Relaxed structures from a DFT study of interstitial H near the interface of HfO2/SiO2 on Si(001)

They can include metastable forms and reference structures, such as a clean host or a free molecule. Learned potentials proposed many of the starting structures, and made any amorphous part.

A periodic cell (H5Hf33O130Si122, charge -1), relaxed in r2SCAN:
290
Lattice="10.8885 0 0 0 10.8885 0 1.0762 -0.3654 37.9438" pbc="T T T"
O 2.856 2.734 0.109
O 8.32 8.115 0.161
Si 9.464 9.271 0.248
Si 4.037 3.858 0.273
Si 1.597 1.737 0.407
Si 2.008 7.051 0.365
Si 4.105 9.388 0.399
Si 7.204 6.976 0.481
Si 7.514 1.8 0.556
Si 9.185 3.58 0.587
Si 0.246 8.152 1.524
Si 2.83 0.053 1.595
Si 5.677 2.784 1.636
Si 8.488 0.022 1.7
Si 3.033 5.467 1.707
Si 5.636 8.2 1.726
Si 0.106 2.771 1.839
Si 8.313 5.389 1.777
Si 4.273 1.382 2.958
Si 9.789 6.798 2.978
Si 1.532 9.535 2.982
Si 7.037 9.577 3.033
Si 6.93 4.108 3.141
Si 1.564 4.163 3.058
Si 4.347 6.809 3.115
Si 9.788 1.299 3.18
Si 5.63 0.033 4.368
Si 2.932 2.742 4.362
Si 8.351 2.712 4.426
Si 0.216 5.497 4.427
Si 2.914 8.194 4.372
Si 8.41 8.169 4.35
Si 5.651 5.471 4.52
Si 0.26 10.84 4.48
Si 4.287 9.549 5.749
Si 1.611 1.375 5.775
Si 6.98 1.37 5.768
Si 4.254 4.085 5.788
Si 9.734 4.098 5.763
Si 7.068 6.839 5.787
Si 1.568 6.853 5.77
Si 9.736 9.5 5.781
Si 8.359 0 7.096
Si 0.215 2.731 7.115
Si 5.638 2.736 7.13
Si 2.911 5.478 7.119
Si 5.672 8.197 7.114
Si 2.954 0.022 7.151
Si 8.396 5.455 7.159
Si 0.205 8.165 7.156
Si 4.314 1.386 8.52
Si 9.711 1.365 8.455
Si 1.557 4.123 8.475
Si 6.997 4.088 8.496
Si 4.305 6.821 8.463
Si 9.745 6.816 8.537
Si 1.569 9.537 8.493
Si 7.025 9.553 8.493
Si 11.039 -0.016 9.817
Si 8.351 2.706 9.844
Si 2.948 2.794 9.825
Si 5.646 5.466 9.85
Si 2.967 8.183 9.832
Si 5.692 0.026 9.868
Si 11.103 5.445 9.88
Si 8.363 8.191 9.875
Si 1.546 1.388 11.055
Si 9.672 4.093 11.189
Si 1.612 6.829 11.191
Si 6.996 6.818 11.222
Si 4.351 9.535 11.201
Si 7.039 1.345 11.289
Si 4.314 4.119 11.257
Si 9.723 9.525 11.273
Si 2.932 0.083 12.382
Si 11.056 2.674 12.425
Si 5.679 2.742 12.622
Si 2.958 5.517 12.607
Si 8.398 5.53 12.579
Si 11.09 8.104 12.56
Si 5.683 8.183 12.642
Si 8.338 -0.056 12.72
Si 1.444 4.121 13.726
Si 1.618 9.594 13.714
Si 4.209 1.385 13.87
Si 9.774 1.354 13.931
Si 7.013 4.158 13.964
Si 9.566 7.034 13.974
Si 4.245 6.932 14.06
Si 6.943 9.515 14.183
Si 2.56 2.575 15.034
Si 10.811 5.343 15.002
Si 0.542 0.191 15.153
Si 8.71 3.032 15.158
Si 3.249 8.81 15.195
Si 5.007 10.494 15.181
Si 5.846 5.742 15.303
O 1.562 1.397 15.591
O 9.794 4.17 15.654
O 7.089 6.673 15.809
H 0.769 5.89 16.097
Si 7.544 8.21 16.12
O 3.04 3.341 16.395
O 8.148 2.255 16.494
H 5.272 0.054 16.58
O 11.196 10.277 16.578
O 5.104 5.329 16.706
O 2.475 8.664 16.677
O 8.888 8.145 17.067
H 6.526 8.739 17.082
Si 1.277 9.372 17.527
Si 2.579 3.391 17.936
Si 7.865 2.721 18.007
O 6.453 3.514 18.006
O 10.032 5.935 18.029
O 1.059 3.985 18.079
Si 5.295 4.633 18.133
Si 9.795 7.523 18.239
O 11.228 8.269 18.259
O 9.221 3.484 18.514
O 2.673 1.906 18.553
Si 10.499 4.506 18.639
O 3.804 4.213 18.651
O 1.968 10.261 18.702
O 7.529 1.459 18.942
O 5.919 5.592 19.296
Si 2.069 0.77 19.503
O 9.032 7.728 19.697
O 0.568 1.292 19.885
O 6.697 10.068 19.997
O 10.726 4.736 20.225
Si 7.558 0.546 20.254
O 9.144 0.244 20.503
Si 6.378 5.191 20.797
O 2.936 0.604 20.86
Si 10.416 1.039 21.065
O 7.828 4.547 21.088
Si 9.201 7.989 21.277
Hf 6.008 8.788 21.297
O 5.28 4.157 21.44
O 6.375 6.654 21.523
O 7.068 1.235 21.629
O 3.248 5.766 21.671
O 10.339 8.977 21.67
Hf 9.719 4.467 21.819
O 10.043 2.418 21.917
O 4.156 8.235 21.909
O 9.34 6.579 22.133
O 7.843 8.553 22.088
O 2.836 3.155 22.167
Si 3.882 4.369 22.189
O 1.551 7.713 22.159
O 11.11 0.303 22.339
Si 3.012 7.191 22.379
O 5.42 10.263 22.57
Hf 3.133 1.046 22.766
Hf 0.709 9.251 23.149
O 11.286 4.814 23.154
Hf 7.57 6.622 23.343
O 2.608 9.967 23.291
Hf 6.578 0.853 23.513
O 4.892 1.947 23.57
O 1.603 1.827 23.76
O 6.46 4.993 23.832
O 3.839 4.596 23.852
Hf 10.443 1.552 23.956
O 8.411 1.976 24.009
O 8.853 4.858 23.973
O 3.339 7.204 24.056
O 5.875 7.601 24.065
Hf 4.45 9.193 24.122
Hf 1.845 3.839 24.18
Hf 10.422 6.041 24.727
O 11.461 7.837 24.674
O 10.639 10.612 24.736
O 8.719 7.451 24.796
O 6.224 10.15 24.886
Hf 7.502 3.6 25.019
Hf 5.033 5.916 24.994
O 3.72 0.336 25.076
O 10.996 3.075 25.267
O 6.573 1.671 25.536
O 1.371 5.486 25.471
Hf 4.534 2.195 25.71
O 2.716 3.021 25.912
O 5.584 4.007 25.948
Hf 2.154 7.32 26.014
O 3.714 8.773 26.03
O 6.694 6.272 26.334
O 3.752 6.02 26.515
O 8.605 9.771 26.522
O 9.788 5.999 26.61
Hf 6.824 -0.238 26.745
Hf 8.295 7.585 26.785
Hf 10.523 10.423 26.79
O 1.457 0.777 26.856
O 7.993 3.756 26.913
O 1.281 9.124 26.874
Hf 3.024 10.475 26.907
O 9.923 1.453 27.039
Hf 0.939 2.716 27.16
O 4.689 0.905 27.359
O 6.487 8.83 27.556
Hf 6.506 4.916 27.898
O 9.971 7.948 28.022
O 1.944 6.908 28.076
O 7.262 1.137 28.188
O 10.387 3.914 28.203
O 2.233 3.797 28.326
Hf 8.875 2.496 28.38
O 4.897 3.684 28.477
Hf 3.379 5.474 28.5
O 8.023 6.171 28.553
Hf 9.955 5.856 28.748
O 5.221 6.399 28.851
O 2.773 9.721 28.873
O 10.617 10.336 28.875
Hf 0.832 8.513 28.979
Hf 5.592 1.882 29.203
O 0.92 1.869 29.35
O 7.295 3.468 29.406
Hf 5.758 8.339 29.386
O 5.406 10.497 29.668
O 3.721 1.512 29.897
O 11.066 6.937 30.112
Hf 2.351 2.974 30.203
O 9.274 1.881 30.274
O 2.897 5.117 30.385
O 7.374 8.21 30.362
Hf 3.601 10.37 30.526
Hf 10.894 0.491 30.585
O 9.533 4.666 30.737
O 4.401 8.478 30.89
O 0.915 9.363 30.886
O 5.844 2.503 31.237
Hf 7.922 3.245 31.395
O 1.937 0.858 31.604
O 1.048 3.688 31.655
Si 7.704 8.404 31.932
Si 10.569 4.505 31.957
O 3.496 3.381 32.07
O 7.063 4.93 32.067
Hf 11.159 7.868 32.139
O 9.165 7.841 32.191
O 9.874 0.093 32.275
O 2.388 7.213 32.255
O 7.457 9.951 32.307
Si 4.824 2.598 32.512
Hf 2.506 5.185 32.463
O 7.8 1.705 32.621
O 11.228 5.815 32.621
O 6.495 7.59 32.749
O 3.199 9.837 32.699
Si 8.401 0.246 32.92
O 4.251 1.113 32.875
O 4.717 5.945 32.94
Si 2.736 0.475 32.993
Hf 4.048 7.953 32.957
O 9.746 3.594 33.058
Si 6.367 5.937 33.088
O 5.436 3.313 33.842
O 11.184 8.725 33.922
O 1.913 0.777 34.311
O 2.431 5.202 34.42
O 8.25 0.066 34.541
O 7.178 5.835 34.498
Si 9.97 3.44 34.722
O 3.405 7.62 34.81
O 11.497 2.884 35.051
O 8.772 2.511 35.242
O 9.247 7.468 35.223
O 3.475 2.541 35.309
O 9.627 4.916 35.269
Si 1.945 1.959 35.438
Si 5.103 2.798 35.373
Si 2.431 6.456 35.441
Si 10.742 8.143 35.356
O 6.186 1.566 35.513
Si 8.475 6.063 35.467
Si 7.8 1.241 35.556
O 11.81 6.982 35.714
O 5.433 3.811 36.605
O 10.799 9.229 36.589
O 1.854 1.272 36.898
O 2.858 5.89 36.901
O 7.853 5.998 36.962
O 8.153 0.782 37.05
H 5.828 9.592 37.128
H 10.74 3.629 37.196
O 4.103 7.885 37.857

A periodic cell (H5Hf33O130Si122, charge -1), relaxed in r2SCAN:
290
Lattice="10.8885 0 0 0 10.8885 0 1.0762 -0.3654 37.9438" pbc="T T T"
O 2.844 2.73 0.115
O 8.306 8.111 0.166
Si 4.025 3.853 0.282
Si 9.451 9.266 0.255
Si 1.584 1.733 0.412
Si 1.99 7.046 0.372
Si 4.086 9.385 0.406
Si 7.19 6.971 0.486
Si 7.5 1.796 0.564
Si 9.169 3.577 0.595
Si 0.228 8.145 1.536
Si 2.813 0.05 1.606
Si 5.662 2.777 1.647
Si 8.471 0.016 1.706
Si 3.017 5.462 1.713
Si 5.618 8.193 1.727
Si 0.09 2.765 1.843
Si 8.296 5.385 1.787
Si 4.256 1.376 2.971
Si 9.768 6.794 2.993
Si 1.515 9.531 2.993
Si 7.016 9.569 3.036
Si 1.546 4.158 3.065
Si 4.33 6.805 3.122
Si 9.771 1.295 3.185
Si 6.914 4.104 3.152
Si 5.612 0.023 4.378
Si 2.912 2.738 4.372
Si 8.335 2.705 4.434
Si 0.199 5.49 4.436
Si 2.898 8.189 4.382
Si 8.382 8.165 4.363
Si 5.631 5.467 4.529
Si 0.24 10.837 4.489
Si 1.589 1.372 5.787
Si 6.963 1.361 5.774
Si 4.235 4.082 5.797
Si 9.717 4.092 5.773
Si 1.549 6.848 5.78
Si 7.041 6.836 5.806
Si 4.267 9.542 5.764
Si 9.71 9.5 5.787
Si 8.339 -0.004 7.112
Si 5.62 2.727 7.132
Si 11.085 2.729 7.133
Si 2.894 5.474 7.131
Si 5.644 8.192 7.142
Si 2.93 0.017 7.162
Si 8.375 5.446 7.166
Si 11.065 8.162 7.155
Si 4.301 1.377 8.524
Si 9.693 1.362 8.476
Si 1.546 4.119 8.492
Si 6.978 4.076 8.499
Si 4.274 6.809 8.495
Si 9.72 6.814 8.54
Si 1.535 9.53 8.495
Si 7.008 9.551 8.513
Si 11.025 -0.019 9.836
Si 2.943 2.787 9.835
Si 2.924 8.192 9.847
Si 5.663 0.017 9.882
Si 8.324 2.7 9.861
Si 5.642 5.452 9.862
Si 11.083 5.452 9.884
Si 8.335 8.17 9.89
Si 1.543 1.386 11.069
Si 9.662 4.098 11.191
Si 1.575 6.827 11.221
Si 6.918 6.857 11.246
Si 4.341 9.497 11.203
Si 7.009 1.344 11.305
Si 4.305 4.113 11.273
Si 9.669 9.539 11.281
Si 2.953 0.077 12.377
Si 11.065 2.688 12.43
Si 2.973 5.537 12.614
Si 8.31 5.491 12.551
Si 11.094 8.184 12.579
Si 8.325 -0.028 12.733
Si 5.664 2.732 12.662
Si 5.75 8.314 12.689
Si 1.531 4.066 13.712
Si 1.659 9.617 13.748
Si 4.263 1.293 13.915
Si 9.802 1.367 13.912
Si 9.694 6.841 13.923
Si 7.011 4.141 14.019
Si 4.289 6.962 13.993
Si 7.275 9.899 14.675
Si 2.622 2.518 15.053
Si 10.93 5.223 15.056
Si 0.553 0.204 15.166
Si 8.742 3.011 15.178
Si 3.28 8.762 15.206
Si 5.856 5.804 15.286
Si 5.04 10.421 15.311
Si 8.245 7.891 15.498
O 1.571 1.402 15.637
H 7.958 -0.05 15.654
O 9.845 4.132 15.697
O 7.05 6.81 15.761
H 0.828 5.86 16.139
O 3.087 3.326 16.397
O 8.184 2.273 16.527
O 11.199 10.257 16.574
H 5.031 0.067 16.712
O 5.145 5.41 16.711
O 2.478 8.635 16.681
O 8.936 8.049 17
Si 1.291 9.365 17.527
Si 2.628 3.384 17.94
Si 7.889 2.746 18.031
O 6.506 3.585 17.988
O 10.086 5.907 18.043
O 1.103 3.967 18.089
Si 5.33 4.683 18.123
Si 9.824 7.495 18.224
O 11.245 8.266 18.27
O 2.726 1.909 18.578
O 9.263 3.467 18.557
O 3.846 4.23 18.634
Si 10.548 4.483 18.665
O 1.985 10.268 18.689
O 7.492 1.503 18.968
O 5.928 5.631 19.307
Si 2.096 0.768 19.508
O 9.034 7.725 19.664
O 0.598 1.299 19.89
O 6.702 10.075 19.99
O 10.778 4.729 20.247
Si 7.566 0.553 20.251
O 9.16 0.258 20.458
Si 6.39 5.205 20.8
O 2.953 0.587 20.87
Si 10.425 1.043 21.052
O 7.841 4.557 21.078
Si 9.212 7.989 21.249
Hf 6.018 8.8 21.301
O 5.297 4.164 21.439
O 6.386 6.664 21.534
O 7.101 1.215 21.647
O 10.361 8.968 21.633
O 3.262 5.765 21.67
Hf 9.73 4.469 21.819
O 10.047 2.419 21.909
O 4.167 8.238 21.908
O 9.345 6.583 22.113
O 7.862 8.564 22.069
O 2.857 3.151 22.167
Si 3.899 4.37 22.19
O 1.563 7.71 22.156
O 11.095 0.296 22.333
Si 3.025 7.191 22.377
O 5.421 10.271 22.574
Hf 3.152 1.042 22.773
Hf 0.712 9.247 23.135
O 11.296 4.815 23.156
Hf 7.586 6.63 23.34
O 2.608 9.965 23.294
Hf 6.592 0.853 23.526
O 4.91 1.953 23.576
O 1.608 1.824 23.746
O 6.475 5.002 23.831
Hf 10.45 1.55 23.949
O 3.851 4.599 23.852
O 8.421 1.985 24.013
O 8.865 4.865 23.967
O 3.352 7.206 24.054
O 5.888 7.609 24.065
Hf 4.456 9.193 24.122
Hf 1.856 3.836 24.177
Hf 10.435 6.041 24.73
O 11.471 7.837 24.667
O 10.643 10.612 24.732
O 8.733 7.457 24.796
O 6.231 10.151 24.892
Hf 7.513 3.607 25.02
Hf 5.045 5.921 24.992
O 3.727 0.34 25.071
O 11.007 3.073 25.263
O 6.586 1.674 25.544
O 1.383 5.486 25.471
Hf 4.546 2.198 25.714
O 2.725 3.018 25.907
O 5.594 4.011 25.945
Hf 2.163 7.321 26.012
O 3.722 8.776 26.03
O 6.704 6.274 26.335
O 3.763 6.024 26.514
O 8.612 9.773 26.525
O 9.796 6 26.61
Hf 6.83 -0.237 26.753
Hf 8.303 7.587 26.786
Hf 10.531 10.426 26.787
O 1.463 0.779 26.852
O 8.001 3.759 26.915
O 1.287 9.125 26.872
Hf 3.03 10.477 26.905
O 9.93 1.455 27.04
Hf 0.944 2.718 27.157
O 4.696 0.902 27.358
O 6.495 8.828 27.559
Hf 6.513 4.917 27.898
O 9.978 7.948 28.023
O 1.95 6.908 28.074
O 7.269 1.137 28.194
O 10.395 3.916 28.204
O 2.241 3.796 28.323
Hf 8.882 2.498 28.382
O 4.905 3.681 28.471
Hf 3.384 5.474 28.498
O 8.029 6.172 28.554
Hf 9.961 5.857 28.75
O 5.227 6.398 28.852
O 2.778 9.723 28.871
O 10.624 10.337 28.873
Hf 0.838 8.514 28.978
Hf 5.598 1.883 29.206
O 0.924 1.87 29.349
O 7.3 3.469 29.408
Hf 5.761 8.338 29.388
O 5.41 10.497 29.669
O 3.725 1.513 29.896
O 11.073 6.938 30.113
Hf 2.354 2.975 30.202
O 9.28 1.883 30.276
O 2.901 5.118 30.383
O 7.376 8.209 30.365
Hf 3.605 10.371 30.526
Hf 10.898 0.491 30.585
O 9.536 4.668 30.738
O 4.403 8.479 30.892
O 0.919 9.364 30.886
O 5.847 2.505 31.24
Hf 7.926 3.247 31.398
O 1.94 0.859 31.604
O 1.05 3.689 31.655
Si 7.707 8.403 31.935
Si 10.572 4.506 31.959
O 3.498 3.383 32.069
O 7.065 4.93 32.069
Hf 11.161 7.87 32.141
O 9.168 7.839 32.191
O 9.877 0.092 32.275
O 2.39 7.215 32.257
O 7.46 9.95 32.31
Si 4.826 2.6 32.514
Hf 2.51 5.186 32.463
O 7.803 1.704 32.621
O 11.231 5.817 32.622
O 3.201 9.838 32.7
O 6.497 7.59 32.752
Si 8.404 0.245 32.922
O 4.252 1.114 32.877
O 4.717 5.946 32.939
Si 2.737 0.476 32.994
Hf 4.049 7.954 32.961
O 9.748 3.595 33.059
Si 6.367 5.937 33.089
O 5.433 3.315 33.846
O 11.18 8.725 33.926
O 1.911 0.778 34.311
O 2.432 5.201 34.42
O 8.252 0.066 34.543
O 7.175 5.832 34.501
Si 9.969 3.439 34.725
O 3.405 7.617 34.813
O 11.495 2.883 35.055
O 8.77 2.512 35.242
O 9.242 7.466 35.226
O 3.473 2.538 35.313
O 9.626 4.916 35.271
Si 1.942 1.956 35.441
Si 5.1 2.796 35.377
Si 2.429 6.454 35.444
Si 10.738 8.141 35.359
O 6.184 1.565 35.511
Si 8.471 6.06 35.471
Si 7.797 1.241 35.558
O 11.807 6.98 35.711
O 5.427 3.804 36.614
O 10.792 9.222 36.596
O 1.847 1.267 36.9
O 2.849 5.886 36.904
O 7.848 5.992 36.965
O 8.145 0.783 37.053
H 5.806 9.59 37.134
H 10.72 3.626 37.202
O 4.078 7.886 37.865

A periodic cell (H5Hf33O130Si122, charge -1), relaxed in r2SCAN:
290
Lattice="10.8885 0 0 0 10.8885 0 1.0762 -0.3654 37.9438" pbc="T T T"
O 2.806 2.765 0.109
O 8.263 8.149 0.15
Si 9.419 9.293 0.233
Si 3.994 3.881 0.266
Si 1.554 1.759 0.401
Si 1.957 7.067 0.36
Si 4.042 9.411 0.362
Si 7.471 1.822 0.546
Si 7.158 6.998 0.462
Si 9.134 3.603 0.563
Si 0.191 8.169 1.506
Si 2.78 0.073 1.573
Si 5.629 2.804 1.618
Si 8.442 0.046 1.681
Si 2.989 5.491 1.695
Si 5.575 8.224 1.683
Si 0.051 2.795 1.814
Si 8.261 5.41 1.754
Si 4.216 1.405 2.929
Si 1.503 4.192 3.025
Si 9.727 6.822 2.951
Si 1.473 9.561 2.956
Si 6.969 9.605 2.985
Si 6.875 4.136 3.116
Si 4.294 6.843 3.089
Si 9.731 1.329 3.157
Si 5.567 0.054 4.328
Si 2.865 2.767 4.318
Si 2.852 8.221 4.341
Si 8.333 8.197 4.299
Si 0.197 -0.023 4.45
Si 8.289 2.737 4.397
Si 0.152 5.521 4.39
Si 5.591 5.502 4.488
Si 1.543 1.411 5.734
Si 6.908 1.394 5.724
Si 4.181 4.114 5.736
Si 9.67 4.13 5.724
Si 1.497 6.88 5.729
Si 6.999 6.882 5.748
Si 9.649 9.526 5.724
Si 4.219 9.582 5.711
Si 8.281 0.021 7.048
Si 2.881 0.059 7.102
Si 5.556 2.76 7.072
Si 11.037 2.765 7.076
Si 2.834 5.496 7.068
Si 8.328 5.496 7.101
Si 5.595 8.232 7.077
Si 10.999 8.191 7.088
Si 9.635 1.391 8.391
Si 1.493 4.149 8.444
Si 6.917 4.13 8.405
Si 4.214 6.845 8.403
Si 1.46 9.577 8.4
Si 4.232 1.424 8.473
Si 9.675 6.843 8.491
Si 6.942 9.592 8.457
Si 8.266 2.753 9.735
Si 2.83 8.213 9.718
Si 10.972 0.028 9.757
Si 5.599 0.075 9.825
Si 2.873 2.818 9.806
Si 5.555 5.474 9.769
Si 11.036 5.476 9.84
Si 8.287 8.217 9.818
Si 1.459 1.419 11.039
Si 9.61 4.081 11.101
Si 6.887 6.835 11.12
Si 4.173 9.569 11.063
Si 6.947 1.462 11.197
Si 4.239 4.161 11.226
Si 1.535 6.876 11.152
Si 9.629 9.592 11.191
Si 2.833 0.093 12.364
Si 10.96 2.685 12.416
Si 8.263 5.461 12.432
Si 5.475 8.195 12.425
Si 11.04 8.214 12.489
Si 8.237 0.06 12.565
Si 5.606 2.811 12.623
Si 2.904 5.575 12.576
Si 1.424 4.13 13.666
Si 9.602 6.853 13.733
Si 4.167 1.37 13.836
Si 1.536 9.63 13.759
Si 6.755 9.572 13.775
Si 9.684 1.331 13.922
Si 6.976 4.217 13.993
Si 4.225 6.966 14.036
Si 2.53 2.579 14.981
Si 10.804 5.3 14.989
Si 8.175 8.215 15.004
Si 5.009 10.456 15.1
Si 0.437 0.202 15.221
Si 8.672 3.027 15.151
Si 3.208 8.818 15.18
Si 5.977 5.971 15.303
O 1.439 1.488 15.498
O 9.767 4.166 15.636
O 7.123 7.074 15.682
O 9.073 9.191 15.827
H 0.689 5.958 16.067
O 3.087 3.323 16.328
H 5.434 -0.039 16.474
O 8.18 2.25 16.507
O 5.351 5.495 16.744
O 2.48 8.675 16.682
O 11.328 10.44 16.726
H 8.812 7.81 17.536
Si 1.32 9.398 17.587
Si 2.72 3.343 17.897
Si 7.969 2.702 18.037
O 6.604 3.572 18.034
O 1.202 3.907 18.119
Si 5.447 4.691 18.127
O 10.261 5.861 18.142
O 11.25 8.294 18.287
Si 9.888 7.419 18.409
O 2.841 1.851 18.505
O 9.362 3.409 18.528
O 3.949 4.202 18.55
Si 10.653 4.407 18.713
O 2.071 10.214 18.788
O 7.596 1.458 18.987
O 5.995 5.61 19.357
Si 2.215 0.764 19.509
O 0.735 1.345 19.912
O 9.234 7.568 19.922
O 6.875 10.009 20.04
Si 7.706 0.512 20.277
O 10.847 4.602 20.307
O 9.31 0.259 20.482
Si 6.448 5.171 20.849
O 3.101 0.621 20.857
Si 10.574 1.044 21.077
O 7.909 4.545 21.137
Hf 6.109 8.75 21.329
O 5.339 4.135 21.468
Si 9.304 7.94 21.467
O 6.443 6.617 21.6
O 7.217 1.173 21.669
O 3.302 5.751 21.701
Hf 9.793 4.429 21.881
O 4.246 8.205 21.932
O 10.341 9.029 21.862
O 10.131 2.384 21.967
O 2.887 3.142 22.181
Si 3.937 4.352 22.213
O 1.625 7.732 22.165
O 7.902 8.478 22.197
O 11.311 0.318 22.336
O 9.477 6.545 22.335
Si 3.079 7.186 22.399
O 5.542 10.21 22.596
Hf 3.191 1.047 22.771
O 11.348 4.781 23.206
Hf 0.822 9.261 23.215
O 2.731 9.961 23.306
Hf 7.614 6.575 23.427
Hf 6.66 0.82 23.538
O 4.957 1.899 23.579
O 1.692 1.826 23.825
O 3.898 4.565 23.88
O 6.506 4.939 23.88
Hf 10.528 1.542 23.977
O 8.488 1.943 24.057
O 8.905 4.809 24.051
O 3.392 7.186 24.078
O 5.927 7.559 24.134
Hf 1.911 3.83 24.236
Hf 4.531 9.169 24.155
Hf 10.471 6.037 24.747
O 11.532 7.828 24.706
O 10.718 10.602 24.753
O 8.765 7.435 24.859
O 6.286 10.126 24.921
Hf 5.078 5.877 25.038
O 3.78 0.315 25.13
Hf 7.559 3.561 25.068
O 11.053 3.046 25.305
O 1.417 5.474 25.508
O 6.626 1.643 25.564
Hf 4.583 2.164 25.732
O 2.778 3.011 25.965
O 5.633 3.975 26.002
Hf 2.208 7.303 26.051
O 3.765 8.754 26.061
O 6.742 6.244 26.371
O 3.796 5.995 26.55
O 9.846 5.986 26.642
O 8.66 9.756 26.553
Hf 6.885 -0.253 26.778
Hf 8.34 7.566 26.832
Hf 10.576 10.409 26.816
O 1.507 0.757 26.887
O 1.331 9.108 26.905
Hf 3.076 10.458 26.94
O 8.04 3.735 26.961
O 9.966 1.433 27.071
Hf 0.985 2.695 27.195
O 4.734 0.904 27.399
O 6.531 8.817 27.584
Hf 6.549 4.895 27.936
O 1.994 6.895 28.11
O 10.015 7.933 28.059
O 7.306 1.117 28.225
O 10.432 3.891 28.235
Hf 8.921 2.475 28.414
O 2.266 3.784 28.362
O 4.929 3.684 28.528
Hf 3.426 5.452 28.536
O 8.069 6.148 28.585
Hf 10.002 5.832 28.77
O 5.262 6.389 28.882
O 2.814 9.703 28.907
O 10.658 10.321 28.896
Hf 0.875 8.495 29.005
Hf 5.625 1.867 29.226
O 0.949 1.848 29.373
O 7.328 3.44 29.434
Hf 5.781 8.33 29.406
O 5.441 10.487 29.7
O 3.75 1.499 29.922
O 11.109 6.914 30.139
Hf 2.375 2.955 30.229
O 9.31 1.867 30.312
O 2.923 5.105 30.416
O 7.4 8.194 30.374
Hf 10.921 0.472 30.611
Hf 3.637 10.363 30.555
O 9.552 4.656 30.747
O 4.427 8.467 30.917
O 0.934 9.347 30.912
O 5.862 2.49 31.261
Hf 7.944 3.23 31.419
O 1.96 0.844 31.621
O 1.06 3.672 31.674
Si 7.721 8.382 31.945
Si 10.583 4.493 31.968
O 3.503 3.361 32.094
O 7.069 4.917 32.064
O 9.178 7.812 32.206
Hf 11.172 7.849 32.15
O 9.89 0.072 32.298
O 2.398 7.201 32.273
O 7.473 9.928 32.323
Si 4.837 2.584 32.526
Hf 2.517 5.171 32.479
O 7.811 1.683 32.637
O 11.239 5.797 32.643
O 3.217 9.824 32.725
O 6.502 7.572 32.755
Si 8.414 0.225 32.934
O 4.268 1.099 32.899
O 4.72 5.928 32.95
Si 2.752 0.461 33.013
Hf 4.058 7.939 32.973
O 9.74 3.585 33.06
Si 6.369 5.92 33.085
O 5.441 3.314 33.851
O 11.188 8.727 33.925
O 1.911 0.768 34.318
O 2.428 5.19 34.438
O 7.177 5.815 34.495
O 8.246 0.053 34.555
Si 9.959 3.434 34.724
O 3.407 7.606 34.826
O 11.487 2.88 35.045
O 8.759 2.508 35.244
O 9.241 7.463 35.216
O 3.465 2.537 35.309
O 9.623 4.912 35.27
Si 1.933 1.958 35.432
Si 5.091 2.799 35.375
Si 2.42 6.45 35.447
Si 10.733 8.145 35.351
O 6.17 1.565 35.517
Si 8.47 6.058 35.459
Si 7.783 1.238 35.553
O 11.801 6.987 35.719
O 5.41 3.819 36.603
O 10.773 9.239 36.578
O 1.823 1.278 36.892
O 2.826 5.878 36.911
O 7.832 6.002 36.948
O 8.123 0.781 37.05
H 5.755 9.615 37.086
H 10.696 3.649 37.174
O 4.029 7.913 37.837
